Relaxed structures from a DFT study of interstitial Cl in amorphous In-Zn oxide (In:Zn = 1:1)

They can include metastable forms and reference structures, such as a clean host or a free molecule. Learned potentials proposed many of the starting structures, and made any amorphous part.

A periodic cell (ClIn36O90Zn36, charge -1), relaxed in r2SCAN:
163
Lattice="12.8149 0 0 0 12.8149 0 0 0 12.8149" pbc="T T T"
O 1.86 2.061 0.054
O 7.805 9.449 0.18
O 1.141 11.481 0.42
O 11.132 11.778 0.381
O 3.038 9.156 0.647
In 5.184 12.62 0.594
O 6.455 1.513 0.779
In 9.63 10.3 0.834
Zn 4.95 8.96 0.899
O 8.938 3.677 1.081
Zn 7.66 5.117 1.262
In 4.68 5.494 1.292
O 0.659 6.392 1.331
Zn 11.874 1.87 1.42
O 5.436 10.764 1.444
O 3.86 3.481 1.509
O 11.686 3.776 1.518
O 8.352 6.88 1.479
In 10.507 7.212 1.499
Zn 12.598 12.207 1.584
In 8.359 0.846 1.67
O 5.598 7.405 1.803
Zn 2.208 10.454 1.794
O 8.581 11.667 2.064
In 2.318 2.001 2.184
O 4.139 0.868 2.345
O 0.479 1.028 2.393
O 10.412 9.039 2.387
O 10.207 1.433 2.495
In 5.558 2.51 2.481
O 6.249 4.552 2.487
Zn 1.678 7.294 2.716
Zn 6.899 10.928 2.668
Zn 7.35 7.806 2.84
In 12.719 4.97 2.874
O 3.398 6.222 2.949
In 9.912 3.557 2.954
O 1.111 9.095 3.008
O 10.741 5.88 3.072
O 12.031 11.468 3.225
O 1.526 3.562 3.347
O 7.259 1.583 3.383
Zn 12.021 9.518 3.421
O 2.554 11.526 3.415
Zn 4.716 7.482 3.616
Zn 10.571 12.737 3.727
O 7.489 9.454 3.792
Zn 4.111 12.6 4.04
O 11.58 3.522 4.196
O 0.924 6.122 4.328
O 5.954 11.803 4.305
O 8.579 4.443 4.407
In 2.842 4.786 4.393
O 6.449 6.954 4.45
Zn 2.408 9.738 4.392
O 4.679 3.639 4.549
In 6.456 4.861 4.514
O 4.146 9.036 4.46
In 0.739 12.233 4.486
Zn 0.271 2.337 4.606
Zn 9.827 6.128 4.715
O 1.798 1.178 4.866
O 11.871 0.654 5.085
In 9.178 9.852 5.106
O 9.199 12.245 5.052
In 7.322 0.442 5.178
O 11.206 9.713 5.18
In 5.767 9.947 5.37
O 9.24 7.664 5.699
O 1.252 10.538 5.728
O 4.364 0.796 5.815
Zn 5.081 2.591 6.149
Zn 11.282 3.623 6.104
O 7.107 2.317 6.226
O 2.822 5.607 6.319
O 0.341 3.75 6.422
In 0.643 5.897 6.432
In 8.519 3.879 6.534
O 10.27 5.237 6.47
In 7.249 7.371 6.47
Zn 12.543 9.504 6.506
O 7.555 9.708 6.476
Zn 2.517 1.013 6.602
O 6.749 5.205 6.574
In 10.638 0.278 6.722
O 10.113 2.344 7.027
O 4.587 10.633 7.002
O 12.392 7.582 7.127
O 5.408 8.008 7.191
Zn 2.606 10.489 7.206
O 6.951 12.678 7.242
Zn 3.683 7.172 7.262
Zn 4.965 12.467 7.285
In 10.381 7.061 7.613
O 9.805 11.385 7.584
O 2.476 8.619 7.75
O 12.37 0.576 7.944
Zn 0.278 2.37 7.859
O 2.262 2.641 7.923
Zn 7.884 11.117 7.862
O 2.46 12.345 7.896
O 5.124 3.015 8.067
Zn 2.617 4.589 8.155
Zn 5.638 4.939 8.177
O 8.304 6.896 8.232
O 12.795 10.159 8.338
In 6.917 1.784 8.469
Zn 5.259 9.464 8.461
O 8.264 3.722 8.595
O 1.046 5.754 8.564
O 3.976 5.859 8.768
O 5.016 0.481 9.062
In 1.042 8.081 9.101
In 10.91 10.646 9.102
In 0.785 12.123 9.145
O 10.267 8.677 9.165
O 8.746 0.954 9.323
In 3.525 1.853 9.347
In 9.989 2.613 9.255
O 7.079 9.878 9.262
O 12.052 3.074 9.438
Zn 8.29 8.436 9.406
O 10.628 5.888 9.459
Zn 12.398 5.106 9.645
In 8.425 5.44 9.861
O 6.259 5.455 9.998
O 4.601 10.126 10.208
O 1.676 0.942 10.365
Zn 4.729 12.072 10.43
O 11.841 11.998 10.492
O 6.641 2.216 10.636
O 1.299 10.421 10.595
O 3.726 3.353 10.714
In 4.476 6.611 10.717
O 0.009 7.442 10.774
O 2.639 7.699 10.79
Zn 7.751 0.374 10.914
Zn 5.582 3.842 10.882
Cl 9.129 11.088 10.913
O 8.545 7.255 11.006
In 10.73 7.519 10.984
O 9.368 3.803 11.056
In 0.514 2.513 11.16
In 6.588 9.991 11.358
O 0.258 4.582 11.512
In 2.997 9.71 11.48
O 6.353 12.062 11.611
Zn 10.67 0.3 11.821
O 5.655 8.054 11.857
In 12.495 10.535 11.957
In 1.318 6.413 12.146
O 3.668 12.097 12.065
Zn 2.002 0.168 12.226
O 11.628 1.979 12.243
In 7.786 2.871 12.268
O 8.908 1.016 12.404
O 3.398 5.606 12.398
O 11.05 9.097 12.404
Zn 3.176 3.516 12.5
In 10.914 4.146 12.455
O 6.356 4.555 12.64
O 10.752 6.182 12.604
Zn 7.495 7.55 12.618

A periodic cell (ClIn36O90Zn36, charge -1), relaxed in HSE06:
163
Lattice="12.8149 0 0 0 12.8149 0 0 0 12.8149" pbc="T T T"
O 1.848 2.079 0.034
O 7.857 9.454 0.131
O 1.14 11.542 0.449
O 11.15 11.83 0.391
O 3.052 9.211 0.596
In 5.201 12.612 0.597
O 6.455 1.493 0.789
In 9.667 10.316 0.783
Zn 4.946 8.967 0.888
O 8.912 3.681 1.112
Zn 7.616 5.097 1.285
In 4.645 5.492 1.325
O 0.72 6.319 1.326
Zn 11.79 1.894 1.378
O 5.488 10.766 1.431
O 3.863 3.477 1.495
O 11.645 3.808 1.506
O 8.309 6.867 1.485
In 10.432 7.159 1.539
Zn 12.613 12.252 1.621
In 8.346 0.84 1.678
O 5.557 7.404 1.816
Zn 2.188 10.456 1.778
O 8.613 11.664 2.042
In 2.313 2.018 2.138
O 4.113 0.884 2.348
O 10.463 9.027 2.288
O 0.425 1.131 2.389
O 10.177 1.432 2.513
In 5.552 2.497 2.46
O 6.208 4.539 2.51
Zn 1.662 7.256 2.729
Zn 6.936 10.926 2.679
Zn 7.305 7.802 2.849
In 12.724 4.939 2.87
In 9.899 3.557 2.957
O 3.398 6.199 2.99
O 1.123 9.068 2.995
O 10.742 5.866 3.102
O 12.057 11.455 3.231
O 1.539 3.547 3.338
O 7.222 1.553 3.384
Zn 12.017 9.502 3.401
O 2.54 11.501 3.429
Zn 4.71 7.463 3.649
Zn 10.534 12.682 3.721
O 7.51 9.447 3.801
Zn 4.088 12.609 4.038
O 11.586 3.484 4.171
O 0.903 6.095 4.324
O 5.946 11.8 4.311
Zn 0.179 2.158 4.365
O 8.568 4.42 4.409
In 2.823 4.761 4.414
Zn 2.42 9.711 4.372
In 6.45 4.844 4.529
O 6.45 6.929 4.463
O 4.166 9.023 4.497
O 4.668 3.661 4.591
In 0.726 12.141 4.561
Zn 9.809 6.108 4.74
O 1.731 1.109 4.875
O 11.831 0.572 5.077
In 9.169 9.845 5.135
O 9.162 12.213 5.057
In 7.311 0.431 5.184
O 11.191 9.682 5.167
In 5.769 9.967 5.378
O 9.229 7.655 5.717
O 1.257 10.465 5.74
O 4.34 0.801 5.819
Zn 11.305 3.615 6.074
O 7.123 2.304 6.232
Zn 5.093 2.577 6.159
O 2.804 5.626 6.314
In 0.641 5.906 6.429
O 0.309 3.835 6.511
In 8.524 3.865 6.539
O 10.256 5.218 6.473
In 7.247 7.358 6.479
Zn 12.518 9.485 6.528
O 7.545 9.713 6.48
Zn 2.491 1.022 6.596
O 6.767 5.196 6.576
In 10.642 0.29 6.742
O 10.121 2.345 7.02
O 4.592 10.625 7.012
O 12.379 7.557 7.137
O 5.431 7.989 7.223
Zn 2.603 10.464 7.233
O 6.931 12.681 7.248
Zn 3.699 7.17 7.281
Zn 4.937 12.47 7.293
In 10.372 7.039 7.62
O 9.825 11.406 7.602
O 2.475 8.598 7.783
O 12.396 0.594 7.911
Zn 0.28 2.399 7.86
O 2.28 2.647 7.912
Zn 7.898 11.133 7.861
O 2.447 12.33 7.878
O 5.153 3.013 8.078
Zn 2.619 4.603 8.135
Zn 5.662 4.935 8.194
O 8.308 6.895 8.238
O 12.795 10.169 8.354
In 6.918 1.779 8.471
Zn 5.299 9.475 8.462
O 8.282 3.743 8.598
O 1.059 5.771 8.582
O 3.993 5.85 8.78
O 4.993 0.495 9.069
In 1.051 7.972 9.079
In 10.921 10.643 9.115
In 0.783 12.146 9.126
In 9.981 2.634 9.25
O 10.281 8.68 9.15
O 8.747 0.985 9.318
In 3.527 1.876 9.344
O 7.104 9.879 9.277
O 12.032 3.072 9.449
Zn 8.316 8.435 9.412
O 10.642 5.907 9.468
Zn 12.395 5.09 9.629
In 8.436 5.452 9.865
O 6.272 5.46 10.02
O 4.618 10.131 10.219
O 1.667 0.982 10.341
Zn 4.743 12.079 10.443
O 11.837 12.035 10.465
O 6.679 2.221 10.643
O 1.347 10.569 10.639
O 3.749 3.353 10.711
In 4.492 6.602 10.727
O 0.036 7.44 10.784
O 2.652 7.681 10.788
Zn 7.749 0.401 10.927
Zn 5.604 3.83 10.891
Cl 9.135 11.142 10.887
O 8.58 7.248 11.006
In 10.76 7.552 10.981
O 9.382 3.833 11.068
In 0.495 2.511 11.158
In 2.994 9.686 11.424
In 6.603 10.001 11.356
O 0.252 4.58 11.506
O 6.368 12.054 11.611
Zn 10.654 0.316 11.81
O 5.669 8.061 11.849
In 12.521 10.63 11.948
In 1.324 6.399 12.145
O 3.701 12.182 12.074
Zn 2.011 0.175 12.185
O 11.606 2.01 12.22
In 7.813 2.888 12.275
O 11.073 9.204 12.281
O 8.901 1.038 12.423
In 10.942 4.2 12.429
O 3.414 5.614 12.403
Zn 3.178 3.523 12.485
O 10.783 6.232 12.617
Zn 7.511 7.562 12.599
O 6.362 4.523 12.651

A periodic cell (In36O90Zn36), relaxed in r2SCAN:
162
Lattice="12.8149 0 0 0 12.8149 0 0 0 12.8149" pbc="T T T"
O 1.855 2.08 0.016
O 1.126 11.569 0.44
O 11.132 11.911 0.358
O 3.001 9.238 0.583
In 5.193 12.645 0.595
O 6.458 1.537 0.764
In 9.698 10.382 0.774
Zn 4.876 8.953 0.876
O 8.904 3.731 1.068
Zn 7.607 5.16 1.236
In 4.638 5.524 1.296
O 0.654 6.395 1.327
O 5.577 10.735 1.29
Zn 11.805 1.925 1.366
O 3.849 3.502 1.482
O 11.632 3.837 1.495
O 8.29 6.94 1.476
In 10.434 7.164 1.547
Zn 12.596 12.3 1.599
In 8.343 0.852 1.657
O 5.547 7.444 1.827
Zn 2.153 10.478 1.782
In 2.308 2.033 2.137
O 8.616 11.675 2.058
O 10.546 9.067 2.202
O 4.128 0.886 2.313
O 0.416 1.152 2.396
O 10.177 1.455 2.48
In 5.546 2.543 2.462
O 6.219 4.593 2.484
Zn 6.925 10.938 2.649
Zn 1.648 7.297 2.723
In 9.872 3.581 2.943
In 12.704 4.974 2.867
Zn 7.284 7.821 2.873
O 3.369 6.23 2.959
O 1.121 9.11 3.002
O 10.707 5.874 3.111
O 12.032 11.482 3.199
O 1.515 3.582 3.32
O 7.244 1.608 3.362
Zn 12.029 9.532 3.401
O 2.541 11.528 3.412
Zn 4.665 7.489 3.644
Zn 10.531 12.718 3.695
O 7.506 9.48 3.799
Zn 4.07 12.642 4.023
O 11.561 3.508 4.17
O 5.938 11.831 4.241
O 0.889 6.145 4.317
Zn 0.184 2.225 4.388
O 8.549 4.463 4.402
In 2.806 4.791 4.405
Zn 2.411 9.742 4.39
O 4.654 3.657 4.537
In 6.429 4.879 4.517
O 6.408 6.979 4.477
O 4.148 9.046 4.512
In 0.72 12.191 4.524
Zn 9.781 6.139 4.742
O 1.757 1.166 4.823
O 11.833 0.617 5.056
O 9.167 12.248 5.051
In 7.295 0.471 5.153
O 11.2 9.714 5.157
In 9.167 9.891 5.17
In 5.774 10.01 5.343
O 9.214 7.691 5.714
O 1.245 10.521 5.739
O 4.351 0.82 5.781
Zn 5.063 2.617 6.136
Zn 11.29 3.627 6.074
O 7.091 2.34 6.207
O 2.805 5.658 6.311
In 0.622 5.946 6.418
O 0.312 3.849 6.465
In 8.51 3.888 6.526
O 10.251 5.239 6.471
In 7.22 7.387 6.486
Zn 12.523 9.526 6.522
O 7.516 9.735 6.504
Zn 2.493 1.064 6.552
O 6.739 5.217 6.575
In 10.617 0.288 6.709
O 10.105 2.35 7.012
O 4.608 10.641 7.01
O 12.367 7.612 7.154
Zn 2.62 10.496 7.211
O 6.92 12.711 7.215
Zn 3.686 7.207 7.288
O 5.436 7.986 7.349
Zn 4.917 12.496 7.269
In 10.348 7.072 7.606
O 9.799 11.385 7.58
O 2.442 8.631 7.729
Zn 0.267 2.42 7.821
O 2.463 12.377 7.837
O 12.363 0.624 7.898
O 2.255 2.669 7.874
Zn 7.876 11.186 7.859
O 5.109 3.043 8.049
Zn 2.596 4.614 8.12
Zn 5.611 4.972 8.168
O 8.283 6.898 8.239
In 6.899 1.805 8.439
O 12.776 10.201 8.362
Zn 5.347 9.532 8.477
O 8.261 3.696 8.589
O 1.033 5.792 8.577
O 3.943 5.866 8.777
O 5.009 0.524 9.038
In 1.031 7.997 9.059
O 10.188 8.707 9.136
In 10.876 10.619 9.114
In 0.76 12.182 9.067
In 9.986 2.591 9.241
O 8.76 0.893 9.317
In 3.504 1.889 9.31
O 12.038 3.085 9.422
Zn 8.226 8.421 9.433
O 7.215 10.017 9.357
O 10.634 5.931 9.457
Zn 12.367 5.09 9.597
In 8.413 5.429 9.847
O 6.245 5.474 9.988
O 4.63 10.181 10.195
O 1.64 0.989 10.315
Zn 4.752 12.137 10.421
O 11.603 12.052 10.442
O 6.661 2.246 10.61
O 1.34 10.744 10.624
O 3.719 3.368 10.695
In 4.474 6.643 10.707
O 0.018 7.572 10.816
O 2.645 7.768 10.752
Zn 7.721 0.436 10.872
Zn 5.571 3.859 10.863
O 9.373 3.812 11.041
O 8.544 7.22 10.992
In 10.723 7.581 10.954
In 0.514 2.561 11.146
In 2.969 9.778 11.408
In 6.53 10.046 11.39
O 0.229 4.635 11.486
O 6.407 12.11 11.581
Zn 10.636 0.399 11.771
O 5.669 8.088 11.873
In 12.497 10.703 11.908
O 10.91 9.411 12.022
O 3.703 12.152 12.049
Zn 2.009 0.18 12.149
In 1.298 6.461 12.142
O 11.608 2.051 12.209
In 7.782 2.903 12.265
O 8.882 0.994 12.372
In 10.925 4.231 12.411
O 3.377 5.652 12.382
Zn 3.174 3.546 12.475
O 6.327 4.559 12.629
O 10.768 6.276 12.596
Zn 7.53 7.621 12.585
O 8.02 9.533 12.709
